Relaxed structures from a DFT study of Ni substituting for Al at the coincidence interface of NiAl(110) with two sheets of graphene

They can include metastable forms and reference structures, such as a clean host or a free molecule. Learned potentials proposed many of the starting structures, and made any amorphous part.

A periodic cell (Al53C80Ni55), relaxed in r2SCAN+rVV10 with the first 58 atoms held:
188
Lattice="8.5725 0 0 0 12.1234 0 -4.1205 0 20.717" pbc="T T T"
C -2.242 1.199 15.523
C -0.816 1.199 15.523
C 2.044 1.199 15.521
C 3.47 1.199 15.521
C -2.959 2.412 15.52
C -0.099 2.412 15.523
C 1.327 2.412 15.523
C 4.187 2.412 15.52
C -2.242 3.624 15.518
C -0.817 3.624 15.521
C 2.045 3.624 15.52
C 3.47 3.624 15.517
C -2.959 4.836 15.518
C -0.098 4.836 15.52
C 1.327 4.836 15.518
C 4.188 4.836 15.517
C -2.242 6.049 15.521
C -0.816 6.049 15.519
C 2.044 6.049 15.517
C 3.47 6.049 15.518
C -2.959 7.262 15.518
C -0.098 7.261 15.52
C 1.327 7.261 15.518
C 4.188 7.262 15.517
C -2.242 8.473 15.518
C -0.817 8.473 15.521
C 2.045 8.473 15.52
C 3.47 8.473 15.517
C -2.959 9.685 15.52
C -0.099 9.686 15.523
C 1.327 9.686 15.523
C 4.187 9.686 15.52
C -2.242 10.898 15.523
C -0.816 10.898 15.523
C 2.044 10.899 15.521
C 3.47 10.899 15.521
C -2.96 12.11 15.522
C -0.098 12.11 15.523
C 1.327 12.11 15.521
C 4.188 12.11 15.52
Al -2.02 2.006 19.077
Al 0.838 2.009 19.075
Al 3.696 2.007 19.075
Al -2.019 6.049 19.073
Al 0.839 6.049 19.079
Al 3.695 6.049 19.073
Al -2.02 10.091 19.077
Al 0.838 10.088 19.075
Al 3.696 10.09 19.075
Ni -3.449 4.03 19.255
Ni -0.593 4.028 19.253
Ni 2.267 4.027 19.254
Ni -3.449 8.068 19.255
Ni -0.593 8.07 19.253
Ni 2.267 8.07 19.254
Ni -3.45 12.11 19.255
Ni -0.588 12.11 19.254
Ni 2.263 12.11 19.255
Ni 0.671 2.007 0.476
Ni 3.53 2.007 0.476
Ni 6.388 2.007 0.476
Al 2.1 4.028 0.453
Al 4.958 4.029 0.452
Al 7.816 4.028 0.452
Ni 0.671 6.05 0.475
Ni 3.528 6.049 0.475
Ni 6.389 6.05 0.476
Al 2.099 8.069 0.452
Al 4.96 8.068 0.451
Al 7.816 8.07 0.452
Ni 0.673 10.09 0.47
Ni 3.53 10.09 0.475
Ni 6.385 10.09 0.47
Al 2.099 12.111 0.452
Al 4.96 12.111 0.453
Al 7.815 12.11 0.451
Al 2.099 2.008 2.487
Al 4.96 2.009 2.487
Al 7.816 2.003 2.489
Ni 0.668 4.028 2.469
Ni 3.529 4.028 2.471
Ni 6.39 4.029 2.469
Al 2.099 6.048 2.487
Al 4.959 6.048 2.487
Al 7.816 6.053 2.489
Ni 0.666 8.07 2.474
Ni 3.529 8.067 2.46
Ni 6.393 8.069 2.473
Al 2.102 10.09 2.482
Al 4.957 10.089 2.483
Al 7.815 10.09 2.478
Ni 0.666 12.11 2.474
Ni 3.53 12.113 2.461
Ni 6.393 12.11 2.475
Ni 0.664 1.997 4.515
Ni 3.53 2.015 4.518
Ni 6.395 1.997 4.516
Al -0.757 4.028 4.5
Al 2.093 4.028 4.499
Al 4.966 4.029 4.499
Ni 3.529 6.042 4.518
Ni 0.664 6.059 4.516
Ni 6.395 6.059 4.514
Al -0.757 8.113 4.534
Al 2.105 8.066 4.492
Al 4.954 8.065 4.492
Ni 0.691 10.09 4.487
Ni 3.529 10.09 4.512
Ni 6.368 10.09 4.488
Al -0.756 12.067 4.534
Al 2.105 12.115 4.492
Al 4.953 12.114 4.493
Al -0.756 2.01 6.531
Al 2.096 1.998 6.531
Al 4.963 1.998 6.531
Ni 0.674 4.029 6.508
Ni 3.53 4.029 6.507
Ni 6.384 4.028 6.508
Al -0.757 6.047 6.529
Al 2.095 6.059 6.532
Al 4.963 6.059 6.53
Ni 0.677 8.074 6.507
Ni 3.529 8.078 6.506
Ni 6.38 8.075 6.506
Ni -0.756 10.091 6.474
Al 2.073 10.09 6.5
Al 4.985 10.09 6.501
Ni 0.68 12.106 6.506
Ni 3.53 12.102 6.507
Ni 6.38 12.106 6.507
Ni 0.671 2.002 8.447
Ni 3.529 2.006 8.443
Ni 6.39 2.003 8.446
Ni 3.532 6.05 8.443
Ni 0.665 6.054 8.447
Ni 6.39 6.054 8.444
Ni 0.685 10.09 8.39
Ni 3.528 10.091 8.414
Ni 6.375 10.089 8.388
Al -0.757 4.027 8.628
Al 2.098 4.03 8.619
Al 4.961 4.028 8.623
Al -0.757 8.1 8.558
Al 2.098 8.075 8.618
Al 4.961 8.077 8.621
Al -0.757 12.08 8.555
Al 2.098 12.104 8.622
Al 4.962 12.104 8.62
C -0.875 1.195 12.176
C 0.55 1.195 12.173
C 3.412 1.195 12.176
C 4.836 1.195 12.178
C -1.594 2.406 12.178
C 1.269 2.407 12.177
C 2.693 2.407 12.178
C 5.555 2.406 12.18
C -0.875 3.619 12.177
C 0.55 3.619 12.178
C 3.412 3.619 12.179
C 4.836 3.619 12.178
C -1.593 4.832 12.179
C 1.268 4.832 12.176
C 2.693 4.832 12.176
C 5.555 4.832 12.18
C -0.874 6.044 12.178
C 0.549 6.044 12.173
C 3.412 6.044 12.175
C 4.836 6.044 12.179
C -1.593 7.256 12.174
C 1.268 7.256 12.172
C 2.693 7.256 12.172
C 5.555 7.256 12.175
C -0.875 8.469 12.169
C 0.55 8.469 12.17
C 3.411 8.469 12.173
C 4.836 8.469 12.172
C -1.594 9.681 12.169
C 1.269 9.681 12.171
C 2.693 9.681 12.172
C 5.555 9.681 12.173
C -0.874 10.893 12.17
C 0.55 10.893 12.169
C 3.412 10.893 12.172
C 4.836 10.893 12.174
C -1.593 12.106 12.173
C 1.268 12.106 12.171
C 2.693 12.106 12.171
C 5.555 12.106 12.175

A periodic cell (Al53C80Ni55), relaxed in r2SCAN+rVV10 with the first 58 atoms held:
188
Lattice="8.5725 0 0 0 12.1234 0 -4.1205 0 20.717" pbc="T T T"
C -2.242 1.199 15.523
C -0.816 1.199 15.523
C 2.044 1.199 15.521
C 3.47 1.199 15.521
C -2.959 2.412 15.52
C -0.099 2.412 15.523
C 1.327 2.412 15.523
C 4.187 2.412 15.52
C -2.242 3.624 15.518
C -0.817 3.624 15.521
C 2.045 3.624 15.52
C 3.47 3.624 15.517
C -2.959 4.836 15.518
C -0.098 4.836 15.52
C 1.327 4.836 15.518
C 4.188 4.836 15.517
C -2.242 6.049 15.521
C -0.816 6.049 15.519
C 2.044 6.049 15.517
C 3.47 6.049 15.518
C -2.959 7.262 15.518
C -0.098 7.261 15.52
C 1.327 7.261 15.518
C 4.188 7.262 15.517
C -2.242 8.473 15.518
C -0.817 8.473 15.521
C 2.045 8.473 15.52
C 3.47 8.473 15.517
C -2.959 9.685 15.52
C -0.099 9.686 15.523
C 1.327 9.686 15.523
C 4.187 9.686 15.52
C -2.242 10.898 15.523
C -0.816 10.898 15.523
C 2.044 10.899 15.521
C 3.47 10.899 15.521
C -2.96 12.11 15.522
C -0.098 12.11 15.523
C 1.327 12.11 15.521
C 4.188 12.11 15.52
Al -2.02 2.006 19.077
Al 0.838 2.009 19.075
Al 3.696 2.007 19.075
Al -2.019 6.049 19.073
Al 0.839 6.049 19.079
Al 3.695 6.049 19.073
Al -2.02 10.091 19.077
Al 0.838 10.088 19.075
Al 3.696 10.09 19.075
Ni -3.449 4.03 19.255
Ni -0.593 4.028 19.253
Ni 2.267 4.027 19.254
Ni -3.449 8.068 19.255
Ni -0.593 8.07 19.253
Ni 2.267 8.07 19.254
Ni -3.45 12.11 19.255
Ni -0.588 12.11 19.254
Ni 2.263 12.11 19.255
Ni 0.671 2.008 0.476
Ni 3.531 2.009 0.476
Ni 6.386 2.009 0.476
Al 2.102 4.027 0.452
Al 4.958 4.029 0.451
Al 7.814 4.028 0.452
Ni 0.672 6.049 0.474
Ni 3.527 6.049 0.47
Ni 6.389 6.049 0.47
Al 2.103 8.07 0.452
Al 4.958 8.068 0.451
Al 7.814 8.07 0.452
Ni 0.672 10.089 0.476
Ni 3.531 10.089 0.476
Ni 6.386 10.089 0.476
Al 2.101 12.11 0.452
Al 4.958 12.11 0.453
Al 7.815 12.11 0.453
Al 2.102 2.007 2.487
Al 4.958 2.012 2.49
Al 7.814 2.007 2.487
Ni 0.671 4.026 2.46
Ni 3.535 4.028 2.474
Ni 6.381 4.028 2.474
Al 2.1 6.048 2.483
Al 4.958 6.049 2.477
Al 7.817 6.049 2.482
Ni 0.672 8.071 2.46
Ni 3.535 8.069 2.474
Ni 6.381 8.069 2.473
Al 2.102 10.09 2.487
Al 4.958 10.085 2.49
Al 7.814 10.09 2.487
Ni 0.672 12.11 2.471
Ni 3.533 12.11 2.47
Ni 6.383 12.11 2.47
Ni 0.672 2.001 4.518
Ni 3.537 2.018 4.515
Ni 6.379 2.018 4.516
Al -0.753 4.024 4.492
Al 2.096 4.024 4.493
Al 4.958 4.072 4.534
Ni 0.672 6.048 4.512
Ni 3.51 6.048 4.488
Ni 6.406 6.049 4.487
Al 4.958 8.025 4.534
Al -0.752 8.073 4.492
Al 2.096 8.073 4.493
Ni 0.672 10.097 4.518
Ni 3.537 10.079 4.516
Ni 6.379 10.079 4.516
Al -0.764 12.11 4.5
Al 2.108 12.111 4.499
Al 4.958 12.11 4.501
Al -0.762 2.017 6.531
Al 2.105 2.018 6.531
Al 4.957 2.005 6.531
Ni 0.67 4.036 6.506
Ni 3.523 4.033 6.506
Ni 6.393 4.033 6.507
Al -0.784 6.049 6.5
Al 2.128 6.048 6.502
Ni 4.958 6.049 6.472
Ni 0.672 8.061 6.506
Ni 3.523 8.064 6.507
Ni 6.393 8.064 6.506
Al -0.761 10.079 6.531
Al 2.105 10.079 6.531
Al 4.958 10.092 6.531
Ni 0.672 12.11 6.508
Ni 3.526 12.11 6.509
Ni 6.389 12.11 6.509
Ni 0.672 2.008 8.444
Ni 3.531 2.012 8.447
Ni 6.384 2.014 8.446
Ni 0.669 6.048 8.414
Ni 3.521 6.049 8.389
Ni 6.398 6.048 8.387
Ni 0.674 10.089 8.444
Ni 3.53 10.085 8.447
Ni 6.384 10.083 8.446
Al -0.76 4.034 8.622
Al 2.103 4.037 8.617
Al 4.958 4.057 8.559
Al 4.959 8.04 8.558
Al -0.76 8.063 8.621
Al 2.103 8.06 8.619
Al -0.761 12.11 8.621
Al 2.104 12.11 8.625
Al 4.959 12.11 8.626
C -1.472 0.021 12.181
C 1.39 0.021 12.178
C 2.815 0.021 12.177
C 5.676 0.021 12.182
C -0.753 1.234 12.181
C 0.671 1.234 12.178
C 3.533 1.234 12.178
C 4.957 1.234 12.18
C -1.472 2.445 12.177
C 1.39 2.446 12.177
C 2.814 2.446 12.176
C 5.677 2.445 12.177
C -0.753 3.658 12.173
C 0.672 3.658 12.173
C 3.533 3.658 12.172
C 4.958 3.658 12.17
C -1.472 4.871 12.171
C 1.39 4.87 12.169
C 2.815 4.87 12.168
C 5.676 4.871 12.169
C -0.753 6.083 12.173
C 0.671 6.083 12.168
C 3.534 6.083 12.166
C 4.957 6.083 12.168
C -1.472 7.295 12.171
C 1.39 7.295 12.169
C 2.815 7.295 12.168
C 5.676 7.295 12.169
C -0.753 8.508 12.173
C 0.671 8.508 12.173
C 3.533 8.508 12.172
C 4.958 8.508 12.17
C -1.472 9.72 12.177
C 1.39 9.72 12.177
C 2.814 9.72 12.176
C 5.677 9.72 12.177
C -0.753 10.932 12.181
C 0.671 10.932 12.179
C 3.533 10.932 12.178
C 4.957 10.932 12.18

A periodic cell (Al53C80Ni55), relaxed in r2SCAN+rVV10 with the first 58 atoms held:
188
Lattice="8.5725 0 0 0 12.1234 0 -4.1205 0 20.717" pbc="T T T"
C -2.242 1.199 15.523
C -0.816 1.199 15.523
C 2.044 1.199 15.521
C 3.47 1.199 15.521
C -2.959 2.412 15.52
C -0.099 2.412 15.523
C 1.327 2.412 15.523
C 4.187 2.412 15.52
C -2.242 3.624 15.518
C -0.817 3.624 15.521
C 2.045 3.624 15.52
C 3.47 3.624 15.517
C -2.959 4.836 15.518
C -0.098 4.836 15.52
C 1.327 4.836 15.518
C 4.188 4.836 15.517
C -2.242 6.049 15.521
C -0.816 6.049 15.519
C 2.044 6.049 15.517
C 3.47 6.049 15.518
C -2.959 7.262 15.518
C -0.098 7.261 15.52
C 1.327 7.261 15.518
C 4.188 7.262 15.517
C -2.242 8.473 15.518
C -0.817 8.473 15.521
C 2.045 8.473 15.52
C 3.47 8.473 15.517
C -2.959 9.685 15.52
C -0.099 9.686 15.523
C 1.327 9.686 15.523
C 4.187 9.686 15.52
C -2.242 10.898 15.523
C -0.816 10.898 15.523
C 2.044 10.899 15.521
C 3.47 10.899 15.521
C -2.96 12.11 15.522
C -0.098 12.11 15.523
C 1.327 12.11 15.521
C 4.188 12.11 15.52
Al -2.02 2.006 19.077
Al 0.838 2.009 19.075
Al 3.696 2.007 19.075
Al -2.019 6.049 19.073
Al 0.839 6.049 19.079
Al 3.695 6.049 19.073
Al -2.02 10.091 19.077
Al 0.838 10.088 19.075
Al 3.696 10.09 19.075
Ni -3.449 4.03 19.255
Ni -0.593 4.028 19.253
Ni 2.267 4.027 19.254
Ni -3.449 8.068 19.255
Ni -0.593 8.07 19.253
Ni 2.267 8.07 19.254
Ni -3.45 12.11 19.255
Ni -0.588 12.11 19.254
Ni 2.263 12.11 19.255
Ni 0.672 2.006 0.476
Ni 3.531 2.006 0.476
Ni 6.386 2.006 0.476
Al 2.101 4.027 0.453
Al 4.958 4.027 0.451
Al 7.815 4.027 0.453
Ni 0.672 6.048 0.475
Ni 3.53 6.049 0.476
Ni 6.386 6.049 0.476
Al 2.103 8.068 0.452
Al 4.958 8.069 0.451
Al 7.814 8.068 0.452
Ni 0.671 10.089 0.475
Ni 3.528 10.089 0.47
Ni 6.388 10.089 0.47
Al 2.103 12.11 0.452
Al 4.958 12.109 0.453
Al 7.813 12.11 0.452
Al 2.102 2.006 2.487
Al 4.958 2.001 2.49
Al 7.814 2.006 2.487
Ni 0.672 4.026 2.472
Ni 3.533 4.026 2.469
Ni 6.383 4.026 2.469
Al 2.102 6.046 2.487
Al 7.814 6.046 2.487
Al 4.958 6.051 2.489
Ni 0.671 8.065 2.46
Ni 3.535 8.067 2.474
Ni 6.38 8.067 2.474
Al 2.1 10.087 2.482
Al 4.958 10.088 2.478
Al 7.816 10.088 2.482
Ni 0.672 12.11 2.46
Ni 3.535 12.108 2.474
Ni 6.381 12.108 2.474
Ni 0.672 2.011 4.518
Ni 3.537 1.994 4.516
Ni 6.379 1.993 4.516
Al -0.764 4.025 4.499
Al 2.108 4.025 4.5
Al 4.958 4.025 4.5
Ni 0.672 6.038 4.518
Ni 3.537 6.056 4.515
Ni 6.379 6.056 4.516
Al -0.752 8.062 4.492
Al 2.096 8.062 4.493
Al 4.958 8.11 4.534
Ni 0.672 10.086 4.511
Ni 3.509 10.086 4.487
Ni 6.407 10.087 4.488
Al -0.752 12.111 4.493
Al 2.096 12.111 4.492
Al 4.958 12.063 4.535
Al -0.761 1.993 6.531
Al 2.105 1.994 6.531
Al 4.958 2.006 6.531
Ni 0.671 4.024 6.508
Ni 3.527 4.024 6.509
Ni 6.389 4.024 6.509
Al 4.958 6.043 6.53
Al -0.762 6.055 6.53
Al 2.105 6.055 6.532
Ni 0.671 8.073 6.506
Ni 3.523 8.07 6.506
Ni 6.393 8.07 6.507
Al -0.783 10.086 6.5
Al 2.128 10.085 6.5
Ni 4.957 10.086 6.473
Ni 0.674 12.098 6.507
Ni 3.522 12.102 6.507
Ni 6.394 12.101 6.506
Ni 0.674 2.001 8.444
Ni 3.531 1.997 8.447
Ni 6.384 1.999 8.446
Ni 0.668 6.046 8.444
Ni 3.535 6.05 8.447
Ni 6.384 6.05 8.445
Ni 0.674 10.086 8.413
Ni 3.516 10.086 8.389
Ni 6.398 10.084 8.387
Al -0.76 4.023 8.623
Al 2.104 4.026 8.619
Al 4.958 4.023 8.629
Al -0.76 8.073 8.623
Al 2.103 8.07 8.617
Al 4.957 8.096 8.558
Al -0.761 12.099 8.618
Al 2.103 12.099 8.624
Al 4.959 12.076 8.556
C -1.514 0.013 12.172
C 1.347 0.013 12.169
C 2.772 0.013 12.168
C 5.634 0.013 12.171
C -0.795 1.225 12.176
C 0.629 1.226 12.173
C 3.491 1.226 12.172
C 4.915 1.225 12.174
C -1.515 2.437 12.177
C 1.348 2.437 12.176
C 2.772 2.437 12.175
C 5.634 2.437 12.177
C -0.796 3.65 12.177
C 0.629 3.65 12.177
C 3.491 3.65 12.177
C 4.915 3.65 12.175
C -1.514 4.863 12.178
C 1.347 4.862 12.175
C 2.772 4.862 12.174
C 5.634 4.863 12.178
C -0.795 6.074 12.177
C 0.628 6.074 12.173
C 3.491 6.074 12.172
C 4.915 6.074 12.175
C -1.514 7.286 12.173
C 1.348 7.287 12.171
C 2.772 7.287 12.169
C 5.634 7.286 12.172
C -0.796 8.499 12.17
C 0.629 8.499 12.17
C 3.491 8.499 12.169
C 4.915 8.499 12.166
C -1.514 9.712 12.17
C 1.348 9.712 12.17
C 2.772 9.712 12.169
C 5.635 9.712 12.167
C -0.795 10.923 12.172
C 0.629 10.923 12.17
C 3.491 10.923 12.168
C 4.915 10.924 12.167

A periodic cell (Al53C80Ni55, net moment 0.5 μB), relaxed in r2SCAN+rVV10 with the first 58 atoms held:
188
Lattice="8.5725 0 0 0 12.1234 0 -4.1205 0 20.717" pbc="T T T"
C -2.242 1.199 15.523
C -0.816 1.199 15.523
C 2.044 1.199 15.521
C 3.47 1.199 15.521
C -2.959 2.412 15.52
C -0.099 2.412 15.523
C 1.327 2.412 15.523
C 4.187 2.412 15.52
C -2.242 3.624 15.518
C -0.817 3.624 15.521
C 2.045 3.624 15.52
C 3.47 3.624 15.517
C -2.959 4.836 15.518
C -0.098 4.836 15.52
C 1.327 4.836 15.518
C 4.188 4.836 15.517
C -2.242 6.049 15.521
C -0.816 6.049 15.519
C 2.044 6.049 15.517
C 3.47 6.049 15.518
C -2.959 7.262 15.518
C -0.098 7.261 15.52
C 1.327 7.261 15.518
C 4.188 7.262 15.517
C -2.242 8.473 15.518
C -0.817 8.473 15.521
C 2.045 8.473 15.52
C 3.47 8.473 15.517
C -2.959 9.685 15.52
C -0.099 9.686 15.523
C 1.327 9.686 15.523
C 4.187 9.686 15.52
C -2.242 10.898 15.523
C -0.816 10.898 15.523
C 2.044 10.899 15.521
C 3.47 10.899 15.521
C -2.96 12.11 15.522
C -0.098 12.11 15.523
C 1.327 12.11 15.521
C 4.188 12.11 15.52
Al -2.02 2.006 19.077
Al 0.838 2.009 19.075
Al 3.696 2.007 19.075
Al -2.019 6.049 19.073
Al 0.839 6.049 19.079
Al 3.695 6.049 19.073
Al -2.02 10.091 19.077
Al 0.838 10.088 19.075
Al 3.696 10.09 19.075
Ni -3.449 4.03 19.255
Ni -0.593 4.028 19.253
Ni 2.267 4.027 19.254
Ni -3.449 8.068 19.255
Ni -0.593 8.07 19.253
Ni 2.267 8.07 19.254
Ni -3.45 12.11 19.255
Ni -0.588 12.11 19.254
Ni 2.263 12.11 19.255
Ni 0.672 2.007 0.48
Ni 3.528 2.008 0.477
Ni 6.388 2.008 0.477
Al 2.098 4.028 0.453
Al 4.958 4.029 0.452
Al 7.818 4.029 0.453
Ni 0.672 6.05 0.479
Ni 3.527 6.049 0.477
Ni 6.389 6.049 0.477
Al 2.101 8.069 0.452
Al 4.958 8.068 0.451
Al 7.815 8.069 0.452
Ni 0.672 10.09 0.471
Ni 3.53 10.09 0.472
Ni 6.386 10.09 0.472
Al 2.101 12.111 0.452
Al 4.958 12.112 0.453
Al 7.814 12.111 0.452
Al 2.101 2.01 2.494
Al 4.958 2.01 2.489
Al 7.815 2.009 2.494
Ni 0.672 4.029 2.479
Ni 3.525 4.029 2.467
Ni 6.391 4.029 2.467
Al 2.101 6.048 2.493
Al 4.958 6.048 2.488
Al 7.815 6.048 2.493
Ni 0.672 8.068 2.467
Ni 3.531 8.07 2.47
Ni 6.386 8.069 2.47
Al 2.1 10.091 2.48
Al 4.958 10.091 2.482
Al 7.816 10.091 2.48
Ni 0.672 12.113 2.467
Ni 3.53 12.112 2.47
Ni 6.386 12.112 2.47
Ni 0.671 2.009 4.529
Ni 3.536 2.01 4.528
Ni 6.381 2.01 4.529
Al -0.754 4.03 4.515
Al 2.098 4.029 4.515
Al 4.958 4.029 4.488
Ni 3.536 6.049 4.528
Ni 6.381 6.049 4.527
Ni 0.673 6.05 4.529
Al -0.757 8.069 4.496
Al 2.101 8.069 4.496
Al 4.958 8.07 4.5
Ni 0.672 10.091 4.504
Ni 3.527 10.091 4.506
Ni 6.39 10.091 4.506
Al -0.757 12.114 4.497
Al 2.101 12.114 4.496
Al 4.958 12.112 4.501
Al -0.759 2.006 6.542
Al 2.103 2.006 6.541
Ni 3.532 4.03 6.497
Ni 6.385 4.03 6.497
Al -0.759 6.054 6.54
Al 2.103 6.053 6.542
Ni 0.672 8.072 6.506
Ni 3.528 8.074 6.502
Ni 6.389 8.075 6.502
Al -0.755 10.092 6.522
Al 2.1 10.091 6.522
Al 4.958 10.092 6.524
Ni 0.672 12.111 6.506
Ni 3.527 12.109 6.502
Ni 6.389 12.109 6.502
Al 4.958 2.024 6.557
Ni 0.672 4.03 6.555
Al 4.958 6.036 6.555
Ni 0.674 10.092 8.437
Ni 3.517 10.092 8.437
Ni 6.398 10.091 8.436
Ni 0.674 2.04 8.456
Ni 3.537 1.987 8.455
Ni 6.378 1.989 8.454
Ni 4.959 4.03 8.483
Ni 0.669 6.02 8.456
Ni 3.542 6.073 8.455
Ni 6.379 6.073 8.452
Al -0.853 4.03 8.634
Al 2.197 4.032 8.63
Al -0.753 8.066 8.623
Al 2.097 8.063 8.619
Al 4.959 8.094 8.615
Al -0.754 12.119 8.62
Al 2.097 12.119 8.624
Al 4.959 12.09 8.613
C 3.451 3.609 12.147
C 4.875 3.609 12.139
C -1.554 4.822 12.15
C 2.732 4.822 12.149
C 5.594 4.822 12.143
C -0.835 1.185 12.17
C 0.589 1.185 12.169
C 3.451 1.185 12.165
C 4.875 1.185 12.163
C -1.555 2.397 12.156
C 1.308 2.397 12.161
C 2.732 2.397 12.157
C 5.594 2.397 12.15
C -0.836 3.609 12.152
C 0.589 3.609 12.155
C 1.308 4.822 12.154
C -0.835 6.034 12.161
C 0.588 6.034 12.159
C 3.451 6.034 12.152
C 4.875 6.034 12.151
C -1.554 7.246 12.167
C 1.308 7.246 12.168
C 2.732 7.246 12.165
C 5.594 7.246 12.164
C -0.836 8.459 12.175
C 0.589 8.459 12.177
C 3.451 8.459 12.175
C 4.875 8.459 12.173
C -1.554 9.671 12.181
C 1.308 9.671 12.182
C 2.732 9.671 12.181
C 5.594 9.671 12.182
C -0.835 10.883 12.183
C 0.589 10.883 12.181
C 3.451 10.883 12.18
C 4.875 10.883 12.182
C -1.554 12.096 12.177
C 1.307 12.095 12.176
C 2.732 12.096 12.173
C 5.594 12.096 12.175

A slab (Al54C80Ni54), relaxed in r2SCAN+rVV10 with the first 58 atoms held:
188
Lattice="8.5725 0 0 0 12.1234 0 0 0 30.2" pbc="T T F"
C 2.044 1.199 9.864
C 3.47 1.199 9.864
C 6.331 1.199 9.865
C 7.756 1.199 9.866
C 1.327 2.412 9.865
C 4.187 2.412 9.863
C 5.613 2.412 9.863
C 8.474 2.412 9.865
C 2.045 3.624 9.863
C 3.47 3.624 9.86
C 6.331 3.624 9.861
C 7.756 3.624 9.864
C 1.327 4.836 9.861
C 4.188 4.836 9.86
C 5.613 4.836 9.861
C 8.474 4.836 9.862
C 2.044 6.049 9.86
C 3.47 6.049 9.861
C 6.331 6.049 9.863
C 7.757 6.049 9.862
C 1.327 7.261 9.861
C 4.188 7.262 9.86
C 5.613 7.262 9.861
C 8.474 7.261 9.862
C 2.045 8.473 9.863
C 3.47 8.473 9.86
C 6.331 8.473 9.861
C 7.756 8.473 9.864
C 1.327 9.686 9.865
C 4.187 9.686 9.863
C 5.613 9.685 9.863
C 8.474 9.686 9.865
C 2.044 10.899 9.864
C 3.47 10.899 9.864
C 6.331 10.898 9.865
C 7.756 10.898 9.866
C 1.327 12.11 9.864
C 4.188 12.11 9.863
C 5.613 12.11 9.865
C 8.474 12.11 9.866
Al 0.838 2.009 13.417
Al 3.696 2.007 13.418
Al 6.552 2.006 13.42
Al 0.839 6.049 13.421
Al 3.695 6.049 13.416
Al 6.553 6.049 13.415
Al 0.838 10.088 13.417
Al 3.696 10.09 13.418
Al 6.552 10.091 13.42
Ni 2.267 4.027 13.597
Ni 5.124 4.029 13.598
Ni 7.98 4.028 13.596
Ni 2.267 8.07 13.597
Ni 5.124 8.068 13.598
Ni 7.98 8.069 13.596
Ni 2.263 12.11 13.598
Ni 5.123 12.11 13.597
Ni 7.985 12.11 13.596
C 0.567 1.069 6.489
C 3.428 1.069 6.489
C 4.853 1.069 6.489
C 7.715 1.069 6.49
C 1.285 2.281 6.489
C 2.71 2.281 6.489
C 5.572 2.281 6.489
C 6.996 2.281 6.489
C 0.567 3.494 6.488
C 3.428 3.494 6.488
C 4.853 3.494 6.488
C 7.715 3.494 6.488
C 1.285 4.706 6.487
C 2.71 4.706 6.487
C 5.572 4.706 6.487
C 6.996 4.706 6.487
C 0.567 5.918 6.487
C 3.428 5.918 6.487
C 4.853 5.918 6.487
C 7.715 5.918 6.487
C 1.285 7.131 6.487
C 2.71 7.131 6.487
C 5.572 7.131 6.487
C 6.996 7.131 6.487
C 0.567 8.343 6.487
C 3.428 8.343 6.487
C 4.853 8.343 6.487
C 7.715 8.343 6.488
C 1.285 9.556 6.489
C 2.71 9.555 6.488
C 5.572 9.556 6.489
C 6.996 9.555 6.489
C 0.567 10.768 6.489
C 3.428 10.768 6.489
C 4.853 10.768 6.489
C 7.715 10.768 6.489
C 1.285 11.98 6.49
C 2.71 11.98 6.489
C 5.572 11.98 6.49
C 6.996 11.98 6.49
Ni 2.266 2.008 15.533
Ni 5.124 2.007 15.534
Ni 7.982 2.008 15.534
Al 0.837 4.028 15.51
Al 3.695 4.028 15.511
Al 6.553 4.028 15.511
Ni 2.267 6.049 15.533
Ni 5.124 6.049 15.533
Ni 7.981 6.049 15.533
Al 0.837 8.069 15.511
Al 3.695 8.069 15.511
Al 6.553 8.069 15.511
Ni 2.266 10.09 15.533
Ni 5.124 10.09 15.534
Ni 7.982 10.09 15.534
Al 0.837 12.11 15.513
Al 3.695 12.11 15.511
Al 6.553 12.11 15.511
Al 0.838 2.008 17.545
Al 3.695 2.008 17.545
Al 6.553 2.008 17.544
Ni 2.266 4.028 17.525
Ni 5.124 4.028 17.525
Ni 7.982 4.028 17.525
Al 0.838 6.049 17.544
Al 3.695 6.049 17.544
Al 6.553 6.049 17.544
Ni 2.266 8.069 17.525
Ni 5.124 8.069 17.525
Ni 7.982 8.069 17.525
Al 0.838 10.09 17.545
Al 3.695 10.09 17.545
Al 6.553 10.09 17.544
Ni 2.267 12.111 17.526
Ni 5.124 12.111 17.525
Ni 7.981 12.11 17.526
Ni 2.266 2.008 19.573
Ni 5.124 2.008 19.573
Ni 7.981 2.008 19.573
Al 0.838 4.028 19.555
Al 3.695 4.028 19.555
Al 6.553 4.028 19.555
Ni 2.266 6.049 19.573
Ni 5.124 6.049 19.573
Ni 7.981 6.049 19.573
Al 0.838 8.069 19.555
Al 3.695 8.069 19.555
Al 6.553 8.069 19.555
Ni 2.266 10.09 19.573
Ni 5.124 10.09 19.573
Ni 7.981 10.09 19.573
Al 0.837 12.11 19.555
Al 3.695 12.11 19.555
Al 6.553 12.11 19.555
Al 0.837 2.007 21.586
Al 3.695 2.007 21.586
Al 6.553 2.007 21.586
Ni 2.266 4.028 21.568
Ni 5.124 4.028 21.568
Ni 7.981 4.028 21.568
Al 0.838 6.049 21.586
Al 3.695 6.049 21.586
Al 6.553 6.049 21.585
Ni 2.266 8.069 21.568
Ni 5.124 8.069 21.568
Ni 7.981 8.069 21.568
Al 0.837 10.09 21.586
Al 3.695 10.09 21.586
Al 6.553 10.09 21.586
Ni 2.266 12.11 21.568
Ni 5.124 12.11 21.568
Ni 7.981 12.11 21.568
Ni 2.266 2.007 23.496
Ni 5.124 2.007 23.496
Ni 7.981 2.007 23.496
Ni 2.266 6.048 23.496
Ni 5.124 6.048 23.496
Ni 7.981 6.048 23.496
Ni 2.266 10.089 23.496
Ni 5.124 10.089 23.496
Ni 7.981 10.089 23.496
Al 0.837 4.028 23.69
Al 3.695 4.028 23.69
Al 6.553 4.028 23.69
Al 0.837 8.069 23.69
Al 3.695 8.069 23.69
Al 6.553 8.069 23.69
Al 0.838 12.11 23.69
Al 3.695 12.11 23.69
Al 6.553 12.11 23.69
